Relaxed structures from a DFT study of these cases:
- an O vacancy with added SH near the interface of amorphous Al2O3 on amorphous InGaZnO4
- an O vacancy near the interface of amorphous Al2O3 on amorphous InGaZnO4

They can include metastable forms and reference structures, such as a clean host or a free molecule. Learned potentials proposed many of the starting structures, and made any amorphous part.

A periodic cell (Al52Ga20HIn20O157SZn20, charge +2, net moment 1 μB), relaxed in r2SCAN:
271
Lattice="11 0 0 0 11 0 0 0 25.6374" pbc="T T T"
O 7.571 9.493 0.236
Ga 8.308 3.771 0.337
O 0.28 9.928 0.255
In 2.582 3.961 0.517
Zn 6.989 0.273 0.742
Zn 3.564 0.552 0.709
O 5.698 7.191 0.673
Ga 5.695 5.307 1.095
O 8.97 5.347 1.127
In 3.576 7.52 1.104
In 9.409 9.108 1.058
O 5.849 3.248 1.192
In 10.95 6.159 1.204
O 1.395 7.735 1.173
O 3.841 5.389 1.366
O 9.101 2.677 1.623
O 3.324 9.841 1.639
O 3.095 2.216 1.674
Zn 0.003 2.912 1.661
O 0.415 0.984 1.762
Zn 1.447 9.665 1.863
O 0.933 4.492 2.213
O 5.798 0.316 2.389
O 8.739 10.665 2.42
Ga 5.748 2.153 2.594
O 9.613 7.583 2.555
O 6.377 5.576 2.887
Zn 8.43 5.853 2.971
Ga 10.311 0.349 3.068
O 4.269 7.715 3.114
Ga 2.812 2.059 3.464
Zn 8.816 2.932 3.502
O 0.343 9.77 3.497
In 4.231 9.909 3.527
O 7.123 2.152 3.833
O 0.983 6.729 3.751
O 4.558 2.74 3.917
Zn 4.923 4.751 3.957
Ga 1.298 4.89 4.01
Ga 10.694 8.028 3.992
In 7.312 10.963 4.103
Zn 2.811 7.147 4.247
O 2.909 0.425 4.254
O 9.345 4.581 4.286
In 6.004 7.351 4.293
O 1.601 3.031 4.396
O 10.067 1.515 4.475
O 5.979 9.418 4.507
O 3.158 5.226 4.623
O 7.904 6.918 4.983
Zn 1.539 10.258 5.011
O 2.871 8.871 5.097
O 8.724 10.088 5.406
Ga 5.681 2.496 5.506
O 6.119 4.306 5.547
Zn 0.087 2.977 5.667
O 10.619 8.183 5.804
O 6.553 0.966 5.937
O 0.811 4.92 5.95
In 8.236 5.016 5.965
O 5.022 6.857 6.13
In 9.686 0.587 6.418
In 2.755 4.097 6.444
In 8.603 8.276 6.535
O 4.128 2.416 6.644
Zn 0.214 6.549 6.732
O 0.746 10.809 6.705
In 3.802 8.314 6.88
Zn 2.725 0.97 7.009
O 9.696 2.655 7.059
O 1.469 2.542 7.196
Zn 5.613 5.392 7.329
O 4.088 10.417 7.264
O 9.334 6.341 7.39
O 1.69 7.702 7.56
In 6.269 10.869 7.618
O 6.96 8.87 7.687
O 7.388 4.429 7.801
Ga 0.733 9.299 7.782
O 8.363 0.452 8.082
O 3.97 4.546 8.159
In 8.021 2.565 8.534
Ga 4.323 2.697 8.639
O 10.032 9.12 8.555
O 6.002 1.897 8.72
In 0.161 3.063 8.764
Zn 8.49 5.519 9.019
O 4.083 8.333 9.012
O 3.246 1.146 9.081
O 5.844 6.14 9.224
Ga 3.785 10.238 9.162
O 1.851 9.781 9.286
Zn 2.165 7.668 9.525
In 6.202 8.178 9.483
O 9.37 3.819 9.7
O 10.821 1.24 9.756
O 5.624 10.346 9.765
O 1.655 3.927 9.943
In 9.305 10.863 9.87
Zn 1.558 0.545 10.033
Ga 9.875 7.946 10.037
Ga 4.487 5.273 10.121
O 8.199 7.158 10.102
O 0.35 6.93 10.169
O 4.345 3.422 10.487
Zn 6.095 1.167 10.561
O 8.036 1.424 10.565
O 3.03 6.391 10.722
Ga 2.683 3.023 11.259
O 9.751 9.363 11.257
In 1.041 5.396 11.372
O 2.174 1.321 11.671
In 9.34 2.583 11.691
Zn 7.207 6.626 11.772
O 3.369 9.283 11.832
O 5.284 5.866 11.874
Ga 4.179 7.479 11.889
O 5.906 8.387 11.991
O 0.087 3.501 12.1
O 5.167 1.131 12.214
O 8.226 4.976 12.29
Zn 4.98 10.244 12.42
H 9.094 5.326 12.56
O 10.123 0.851 12.811
O 2.494 4.18 12.751
Ga 0.965 1.031 13.004
Ga 9.814 8.941 13.064
O 8.306 7.787 13.182
O 7.673 2.474 13.256
Ga 2.289 8.999 13.343
Zn 4.129 5.046 13.371
O 0.317 5.613 13.374
O 0.54 8.204 13.383
O 3.319 7.233 13.483
Ga 5.823 2.075 13.586
Al 0.792 3.914 13.744
Al 7.41 4.28 13.748
O 5.671 3.901 13.803
Ga 6.719 8.434 13.829
O 1.555 10.609 13.956
O 6.279 10.191 14.054
O 1.093 2.263 14.304
S 9.374 3.443 14.648
Al 0.594 6.839 14.562
O 9.545 9.828 14.647
In 9.551 0.897 14.901
O 7.409 5.616 14.952
O 3.199 9.183 15.074
O 5.426 1.492 15.32
Al 3.663 7.478 15.329
O 5.759 7.609 15.264
O 4.155 5.687 15.372
O 1.977 6.731 15.615
O 10.211 7.108 15.611
O 0.896 4.27 15.655
Al 2.038 10.365 15.708
Al 6.232 10.934 15.651
O 3.165 3.362 15.841
Al 5.835 5.719 15.866
Al 1.491 2.498 16.055
Al 2.532 5.035 16.064
Al 8.62 6.421 16.063
Al 9.915 8.847 16.093
O 7.875 0.342 16.204
O 2.295 0.961 16.334
Al 4.664 2.724 16.428
O 8.236 8.196 16.38
O 0.522 9.604 16.401
O 10.627 1.842 16.623
O 5.798 4.084 16.723
O 5.58 9.751 16.79
Al 9.622 3.341 16.935
Al 6.568 8.22 16.956
O 8.889 5.018 17.152
O 3.982 7.63 17.302
O 6.709 6.358 17.372
O 7.995 2.713 17.469
Al 7.243 4.292 17.699
O 2.776 10.107 17.671
O 2.506 5.206 17.834
Al 7.902 1.022 17.856
O 4.372 1.889 17.932
Al 4.251 9.279 17.869
O 1.592 2.609 18.056
Al 1.032 9.545 18.12
Al 2.683 1.032 18.16
Al 2.781 6.847 18.378
O 10.323 3.461 18.588
O 1.411 7.901 18.582
O 10.236 9.051 18.59
O 6.489 0.428 18.685
Al 10.955 1.733 18.671
Al 1.218 4.285 18.725
O 6.771 8.47 18.73
O 0.95 0.186 18.843
O 9.375 0.731 18.772
O 0.127 5.693 18.892
Al 7.233 6.766 19.188
Al 9.477 5.018 19.303
O 8.976 6.799 19.324
Al 10.739 7.393 19.297
O 7.492 4.739 19.382
Al 5.152 1.468 19.509
O 4.575 9.306 19.658
Al 9.508 10.234 19.702
O 3.385 0.854 19.89
Al 6.4 9.914 19.856
O 3.487 6.699 19.985
O 1.915 4.233 20.4
O 5.967 6.368 20.371
O 0.507 1.9 20.459
O 6.018 2.776 20.472
O 8.021 10.132 20.553
Al 1.009 0.18 20.754
Al 6.163 4.603 20.841
Al 4.864 7.735 20.789
O 5.593 0.323 20.921
O 2.09 9.739 20.866
O 9.799 4.695 21.01
O 0.14 7.437 21.024
Al 3.785 10.442 20.987
Al 2.979 5.465 21.132
O 10.482 10.35 21.113
Al 1.324 2.977 21.53
O 6.228 8.752 21.484
O 4.409 4.552 21.672
Al 1.681 8.165 21.812
Al 6.619 1.639 21.86
Al 0.09 5.769 21.889
O 3.632 8.248 22.033
O 1.858 6.28 22.218
Al 7.608 9.6 22.191
O 8.28 2.335 22.287
O 7.203 4.854 22.336
Al 8.877 4.184 22.446
O 2.724 2.438 22.528
O 1.024 0.47 22.56
O 0.483 3.979 22.682
O 3.888 10.92 22.793
Al 10.628 10.242 22.91
O 7.005 0.092 23.046
Al 4.165 3.354 22.957
O 9.086 9.074 23.03
O 9.808 5.934 23.146
O 5.629 2.385 23.16
Al 2.494 0.842 23.344
O 0.785 8.856 23.302
O 5.032 6.438 23.604
Al 6.588 5.766 23.738
Al 4.154 7.91 23.668
Al 9.291 7.459 23.807
Al 5.366 10.832 23.79
Al 8.719 1.722 23.911
O 10.02 0.54 24.212
O 9.331 3.543 24.236
O 7.587 7.174 24.218
O 5.369 9.121 24.273
Al 0.114 3.953 24.372
O 4.076 3.482 24.717
O 2.838 8.051 24.799
O 2.162 0.537 25.002
Al 1.054 8.4 25.046
Al 5.729 2.643 25.054
O 6.71 4.618 25.121
O 7.517 1.96 25.217
Al 6.564 8.228 25.231
O 5.213 0.815 25.273
O 1.004 5.172 25.252
O 10.28 7.671 25.266
O 0.611 2.594 25.374
Al 0.457 0.761 25.528

A periodic cell (Al52Ga20HIn20O157SZn20, charge +1), relaxed in r2SCAN:
271
Lattice="11 0 0 0 11 0 0 0 25.6374" pbc="T T T"
O 7.578 9.475 0.245
O 0.293 9.917 0.234
Ga 8.304 3.744 0.312
In 2.581 3.963 0.484
O 5.704 7.174 0.645
Zn 6.968 0.254 0.712
Zn 3.571 0.559 0.707
Ga 5.703 5.297 1.07
O 8.963 5.331 1.082
In 3.587 7.514 1.095
In 9.424 9.102 1.057
O 5.868 3.244 1.174
In 10.945 6.15 1.179
O 1.402 7.722 1.155
O 3.849 5.382 1.341
O 3.105 2.233 1.649
O 9.105 2.671 1.611
Zn 0.012 2.91 1.647
O 3.349 9.831 1.615
O 0.42 0.98 1.742
Zn 1.472 9.66 1.835
O 0.928 4.505 2.194
O 5.825 0.316 2.376
O 8.777 10.63 2.449
O 9.643 7.556 2.546
Ga 5.791 2.15 2.58
O 6.404 5.581 2.86
Zn 8.447 5.83 2.932
Ga 10.35 0.336 3.071
O 4.309 7.716 3.096
Ga 2.848 2.074 3.441
Zn 8.857 2.918 3.5
O 0.384 9.758 3.479
In 4.277 9.915 3.497
O 1.052 6.75 3.749
O 7.158 2.144 3.824
O 4.597 2.741 3.894
Zn 4.969 4.75 3.952
Ga 1.34 4.907 3.983
Ga 10.732 8.015 3.977
In 7.363 10.966 4.126
O 2.938 0.426 4.194
O 1.62 3.046 4.344
O 9.367 4.591 4.251
Zn 2.877 7.16 4.28
In 6.051 7.359 4.274
O 10.094 1.501 4.474
O 6.023 9.424 4.487
O 3.202 5.229 4.602
O 7.938 6.946 5.001
Zn 1.59 10.255 4.985
O 2.952 8.899 5.095
Ga 5.731 2.497 5.488
O 6.174 4.307 5.517
O 8.748 10.115 5.475
Zn 0.124 2.976 5.626
O 10.656 8.193 5.783
O 6.584 0.961 5.936
O 0.847 4.936 5.925
In 8.287 5.038 5.945
O 5.061 6.889 6.111
In 2.79 4.124 6.434
In 9.752 0.596 6.475
O 4.161 2.424 6.604
In 8.65 8.296 6.577
Zn 0.28 6.576 6.716
O 0.808 10.815 6.672
In 3.89 8.376 6.888
Zn 2.749 0.989 7.019
O 9.719 2.682 7.01
O 1.503 2.541 7.122
Zn 5.669 5.455 7.324
O 4.145 10.487 7.276
O 9.396 6.363 7.376
O 1.762 7.738 7.529
In 6.351 10.888 7.653
O 7.419 4.481 7.775
O 7.015 8.88 7.777
Ga 0.774 9.318 7.767
O 8.408 0.489 8.138
O 4.047 4.585 8.087
In 8.073 2.62 8.508
Ga 4.413 2.746 8.547
O 10.069 9.145 8.516
O 6.071 1.92 8.661
In 0.227 3.065 8.726
Zn 8.524 5.567 8.991
O 4.179 8.408 9.009
O 3.299 1.229 9.132
O 5.924 6.176 9.245
O 1.929 9.812 9.242
Ga 3.862 10.315 9.168
O 10.905 1.161 9.498
Zn 2.273 7.77 9.5
O 9.453 3.885 9.599
In 6.271 8.211 9.615
O 1.834 3.906 9.758
O 5.671 10.437 9.825
In 9.305 0.005 9.983
Ga 9.913 7.995 9.993
Zn 1.572 0.501 10.064
O 0.444 7.051 10.131
Ga 4.625 5.287 10.176
O 8.282 7.129 10.168
O 4.516 3.42 10.399
Zn 6.114 1.337 10.573
O 8.066 1.602 10.605
O 3.128 6.428 10.652
Ga 2.832 2.917 11.058
In 1.222 5.446 11.144
O 9.721 9.403 11.239
O 2.107 1.341 11.671
In 9.251 2.969 11.693
O 0.179 3.651 11.784
Zn 7.385 6.302 11.823
O 3.325 9.297 11.807
O 5.301 5.895 11.933
Ga 4.176 7.486 11.925
O 5.865 8.444 11.928
O 5.133 1.157 12.194
O 7.858 4.483 12.17
Zn 4.993 10.267 12.277
O 2.674 4.103 12.5
O 10.092 1.185 12.775
Ga 9.745 8.854 13.008
Ga 0.919 1.135 13.068
O 8.24 7.684 13.141
Al 1.007 3.922 13.31
O 0.817 5.651 13.313
O 0.512 8.243 13.336
Ga 2.263 9.068 13.323
Zn 4.181 4.963 13.38
O 3.279 7.283 13.497
Ga 5.758 1.94 13.69
O 7.614 2.196 13.824
Al 7.386 4.048 13.822
Ga 6.647 8.4 13.757
O 5.609 3.763 13.878
H 9.621 5.338 14.039
O 6.217 10.161 14.047
O 1.473 10.668 13.956
O 1.247 2.505 14.246
S 9.723 4.057 14.408
Al 0.661 6.883 14.496
O 9.449 9.876 14.488
In 9.161 0.99 14.718
O 7.342 5.491 14.961
O 3.054 9.162 15.102
O 5.719 7.58 15.223
Al 3.607 7.455 15.335
O 5.23 1.384 15.397
O 4.094 5.655 15.37
O 10.157 7.126 15.403
O 1.913 6.674 15.683
Al 1.906 10.364 15.718
Al 6.133 10.878 15.668
O 3.037 3.373 15.893
Al 5.777 5.662 15.873
Al 9.824 8.874 15.91
Al 8.593 6.396 15.973
Al 1.351 2.485 16.072
O 7.787 0.229 16.211
O 10.465 1.927 16.167
Al 2.462 5.023 16.201
O 2.156 0.952 16.343
O 8.206 8.164 16.312
O 0.394 9.584 16.4
Al 4.554 2.705 16.456
O 0.72 4.203 16.513
Al 9.876 3.537 16.787
O 5.739 4.035 16.765
O 5.503 9.699 16.798
Al 6.532 8.194 16.927
O 8.892 5.076 17.137
O 8.09 2.723 17.208
O 6.645 6.36 17.348
O 3.92 7.625 17.29
Al 7.287 4.218 17.613
O 2.674 10.094 17.679
Al 7.906 1.075 17.774
O 2.616 5.2 17.945
Al 4.163 9.27 17.859
O 4.25 1.866 17.961
Al 0.917 9.512 18.135
Al 2.581 0.984 18.194
O 1.472 2.466 18.172
Al 2.757 6.861 18.413
Al 1.143 4.275 18.53
O 6.481 0.486 18.646
O 10.227 3.402 18.591
O 1.358 7.875 18.578
O 6.786 8.47 18.698
O 10.189 9.021 18.678
O 9.348 0.754 18.75
O 0.849 0.135 18.92
Al 10.892 1.753 18.89
O 0.07 5.671 18.875
Al 7.204 6.746 19.136
O 7.469 4.658 19.319
Al 9.435 4.974 19.299
Al 10.68 7.358 19.314
O 8.926 6.753 19.375
Al 5.094 1.439 19.498
O 4.563 9.284 19.629
Al 9.488 10.257 19.711
Al 6.391 9.92 19.799
O 3.324 0.786 19.924
O 3.466 6.737 20.015
O 1.852 4.228 20.332
O 5.949 6.332 20.322
O 5.975 2.742 20.461
O 7.988 10.171 20.538
O 0.44 1.848 20.603
Al 0.991 0.119 20.806
Al 6.145 4.569 20.781
Al 4.872 7.713 20.781
O 5.57 0.287 20.895
O 2.051 9.67 20.867
O 9.78 4.647 21.01
O 0.115 7.388 21.034
Al 3.756 10.362 21.002
Al 2.947 5.428 21.067
O 10.428 10.35 21.156
Al 1.335 3.004 21.502
O 6.241 8.716 21.455
O 4.38 4.525 21.627
Al 6.595 1.607 21.827
Al 1.663 8.113 21.804
Al 0.086 5.726 21.874
O 3.657 8.294 22.024
O 1.873 6.259 22.198
Al 7.599 9.585 22.161
O 8.255 2.308 22.262
O 7.177 4.83 22.296
Al 8.84 4.147 22.422
O 2.71 2.415 22.509
O 1.04 0.36 22.612
O 0.516 3.99 22.676
O 3.887 10.908 22.798
Al 4.155 3.337 22.922
Al 10.608 10.195 22.933
O 6.998 0.076 23.031
O 9.059 9.049 23.033
O 5.616 2.36 23.139
O 9.812 5.9 23.15
Al 2.498 0.83 23.346
O 0.751 8.782 23.3
O 5.028 6.434 23.561
Al 6.578 5.751 23.699
Al 4.163 7.912 23.651
Al 9.294 7.432 23.795
Al 5.366 10.823 23.78
Al 8.703 1.692 23.882
O 10.003 0.519 24.215
O 9.32 3.515 24.2
O 7.587 7.143 24.204
Al 0.097 3.96 24.349
O 5.385 9.113 24.267
O 4.074 3.478 24.686
O 2.848 8.046 24.786
O 2.171 0.56 25.012
Al 5.728 2.645 25.026
Al 1.059 8.373 25.035
O 6.699 4.593 25.079
O 7.514 1.947 25.199
O 1.001 5.171 25.232
Al 6.581 8.212 25.213
O 5.217 0.81 25.263
O 10.268 7.659 25.268
O 0.593 2.597 25.354
Al 0.455 0.76 25.51

A periodic cell (Al52Ga20HIn20O157SZn20, charge +1), relaxed in r2SCAN:
271
Lattice="11 0 0 0 11 0 0 0 25.6374" pbc="T T T"
O 7.574 9.475 0.242
O 0.29 9.917 0.235
Ga 8.306 3.742 0.308
In 2.581 3.959 0.484
Zn 6.963 0.253 0.713
Zn 3.563 0.556 0.699
O 5.704 7.178 0.654
In 9.419 9.101 1.049
Ga 5.701 5.297 1.07
O 8.962 5.328 1.086
In 3.585 7.513 1.096
O 5.857 3.241 1.176
In 10.943 6.149 1.172
O 1.399 7.721 1.156
O 3.847 5.381 1.344
O 9.104 2.669 1.613
Zn 0.009 2.911 1.645
O 3.34 9.837 1.625
O 0.417 0.979 1.74
O 3.101 2.225 1.655
Zn 1.463 9.657 1.836
O 0.926 4.505 2.195
O 5.818 0.312 2.383
O 8.766 10.629 2.446
O 9.634 7.555 2.54
Ga 5.778 2.148 2.581
O 6.397 5.578 2.864
Zn 8.441 5.828 2.933
Ga 10.339 0.336 3.062
O 4.298 7.717 3.101
Ga 2.837 2.066 3.446
Zn 8.844 2.919 3.497
O 0.373 9.757 3.48
In 4.261 9.916 3.508
O 7.146 2.145 3.827
O 1.04 6.747 3.753
O 4.585 2.737 3.902
Zn 4.96 4.746 3.948
Ga 1.335 4.907 3.985
Ga 10.718 8.013 3.972
In 7.347 10.964 4.12
O 2.925 0.428 4.227
O 1.612 3.047 4.344
O 9.361 4.587 4.257
Zn 2.864 7.157 4.277
In 6.035 7.355 4.279
O 10.086 1.498 4.469
O 6.006 9.422 4.499
O 3.196 5.227 4.607
O 7.924 6.94 4.999
Zn 1.567 10.243 4.996
O 2.935 8.892 5.1
Ga 5.719 2.499 5.495
O 6.16 4.309 5.524
O 8.728 10.11 5.47
Zn 0.112 2.978 5.615
O 10.637 8.19 5.776
O 6.578 0.966 5.944
O 0.846 4.939 5.937
In 8.276 5.035 5.948
O 5.049 6.881 6.123
In 2.786 4.118 6.436
In 9.733 0.593 6.459
O 4.157 2.429 6.622
In 8.637 8.289 6.568
Zn 0.273 6.586 6.714
O 0.788 10.812 6.682
In 3.873 8.368 6.89
Zn 2.758 0.982 7
O 9.704 2.679 6.998
O 1.497 2.531 7.114
Zn 5.653 5.443 7.334
O 4.144 10.475 7.277
O 9.387 6.362 7.38
O 1.74 7.756 7.551
In 6.344 10.881 7.651
O 7.408 4.482 7.779
O 7.013 8.875 7.776
Ga 0.766 9.342 7.809
O 8.396 0.499 8.13
O 4.029 4.574 8.122
In 8.049 2.62 8.512
O 10.058 9.162 8.547
Ga 4.377 2.736 8.589
O 6.046 1.928 8.693
In 0.191 3.032 8.691
Zn 8.523 5.562 8.999
O 4.173 8.401 9.01
O 3.297 1.203 9.123
Ga 3.865 10.306 9.175
O 5.916 6.167 9.258
O 1.926 9.825 9.28
O 10.914 1.15 9.512
Zn 2.269 7.798 9.521
O 9.445 3.871 9.594
In 6.267 8.203 9.612
O 1.799 3.838 9.769
O 5.683 10.415 9.823
In 9.306 0.001 9.967
Ga 9.889 8.013 10.024
Zn 1.602 0.548 10.078
Ga 4.61 5.289 10.181
O 0.426 7.078 10.157
O 8.269 7.131 10.172
O 4.456 3.431 10.459
Zn 6.114 1.307 10.582
O 8.061 1.586 10.601
O 3.102 6.425 10.64
In 1.205 5.413 11.031
Ga 2.794 2.985 11.161
O 9.689 9.424 11.262
O 2.102 1.395 11.703
In 9.189 2.952 11.732
O 0.07 3.782 11.829
Zn 7.363 6.334 11.837
O 3.385 9.301 11.802
O 5.251 5.871 11.951
Ga 4.167 7.466 11.951
O 5.898 8.383 11.96
O 7.83 4.51 12.143
O 5.152 1.122 12.205
Zn 5.079 10.229 12.302
O 2.51 4.247 12.57
O 10.114 1.211 12.794
Ga 9.746 8.939 13.049
Ga 0.93 1.165 13.106
H 10.569 5.732 13.241
O 8.295 7.688 13.178
O 0.548 5.803 13.288
O 0.545 8.349 13.321
Ga 2.311 9.136 13.307
Al 0.819 3.965 13.398
Zn 4.168 4.928 13.412
O 3.197 7.276 13.49
Ga 5.802 1.926 13.682
O 7.652 2.216 13.767
O 5.612 3.738 13.844
Al 7.399 4.088 13.816
Ga 6.692 8.369 13.816
O 1.549 10.721 13.97
O 6.264 10.139 14.058
O 1.214 2.547 14.276
S 9.656 4.178 14.515
O 9.463 9.943 14.536
Al 0.737 7.079 14.55
In 9.212 1.099 14.772
O 7.267 5.531 14.936
O 3.073 9.16 15.094
O 5.674 7.586 15.227
Al 3.646 7.459 15.333
O 5.275 1.369 15.392
O 4.101 5.647 15.362
O 10.239 7.223 15.413
O 1.95 6.651 15.671
Al 1.949 10.379 15.735
Al 6.179 10.866 15.678
Al 8.737 6.284 15.757
O 3.07 3.367 15.891
Al 5.766 5.67 15.914
Al 9.796 8.913 15.966
Al 1.375 2.494 16.112
O 7.823 0.25 16.225
Al 2.492 5.009 16.218
O 8.193 8.076 16.229
O 2.207 0.968 16.342
O 10.528 1.889 16.303
Al 4.584 2.688 16.447
O 0.425 9.594 16.384
O 0.758 4.219 16.505
Al 9.875 3.549 16.768
O 5.756 4.02 16.75
O 5.542 9.682 16.8
Al 6.565 8.155 16.936
O 8.875 5.119 17.137
O 8.1 2.743 17.221
O 3.904 7.634 17.285
O 6.538 6.353 17.416
Al 7.294 4.253 17.611
O 2.701 10.099 17.667
Al 7.916 1.098 17.789
Al 4.189 9.27 17.852
O 4.278 1.865 17.959
O 2.63 5.21 17.958
Al 0.932 9.522 18.117
Al 2.609 0.995 18.194
O 1.509 2.483 18.169
Al 2.759 6.873 18.422
Al 1.142 4.289 18.53
O 10.253 3.43 18.576
O 1.359 7.892 18.581
O 10.175 9.034 18.624
O 6.494 0.491 18.652
O 6.831 8.483 18.7
O 9.351 0.765 18.763
Al 10.902 1.759 18.832
O 0.866 0.14 18.895
O 0.075 5.693 18.862
Al 7.207 6.744 19.143
O 7.474 4.666 19.327
Al 9.441 4.991 19.288
Al 10.675 7.372 19.305
O 8.929 6.765 19.402
Al 5.111 1.445 19.5
O 4.582 9.285 19.625
Al 9.49 10.26 19.698
Al 6.408 9.923 19.797
O 3.339 0.794 19.92
O 3.47 6.748 20.022
O 1.844 4.244 20.335
O 5.959 6.343 20.346
O 5.982 2.748 20.467
O 8 10.182 20.546
O 0.446 1.852 20.566
Al 0.998 0.128 20.784
Al 6.154 4.576 20.783
Al 4.879 7.72 20.787
O 5.579 0.291 20.898
O 2.066 9.683 20.863
O 9.789 4.652 21
O 0.126 7.4 21.024
Al 3.77 10.372 20.997
Al 2.949 5.435 21.07
O 10.448 10.33 21.132
Al 1.326 3.003 21.488
O 6.245 8.728 21.462
O 4.382 4.531 21.631
Al 6.601 1.614 21.829
Al 1.671 8.122 21.796
Al 0.09 5.732 21.862
O 3.661 8.297 22.028
O 1.873 6.265 22.201
Al 7.604 9.594 22.163
O 8.26 2.311 22.263
O 7.184 4.829 22.303
Al 8.852 4.152 22.415
O 2.707 2.42 22.5
O 1.034 0.376 22.594
O 0.509 3.984 22.672
O 3.889 10.915 22.796
Al 4.153 3.337 22.918
Al 10.615 10.198 22.915
O 7.005 0.083 23.039
O 9.066 9.054 23.03
O 5.616 2.361 23.142
O 9.816 5.905 23.141
Al 2.493 0.834 23.334
O 0.761 8.793 23.296
O 5.032 6.438 23.579
Al 6.582 5.75 23.701
Al 4.163 7.914 23.654
Al 9.296 7.434 23.787
Al 5.367 10.827 23.779
Al 8.701 1.691 23.881
O 10.006 0.52 24.21
O 9.322 3.518 24.204
O 7.591 7.145 24.206
Al 0.1 3.957 24.345
O 5.382 9.117 24.271
O 4.07 3.474 24.686
O 2.848 8.05 24.791
O 2.167 0.556 25.001
Al 5.726 2.645 25.027
Al 1.059 8.377 25.032
O 6.697 4.596 25.086
O 7.513 1.949 25.201
O 1.002 5.169 25.23
Al 6.577 8.211 25.212
O 5.216 0.81 25.267
O 10.27 7.659 25.262
O 0.596 2.596 25.356
Al 0.453 0.758 25.504
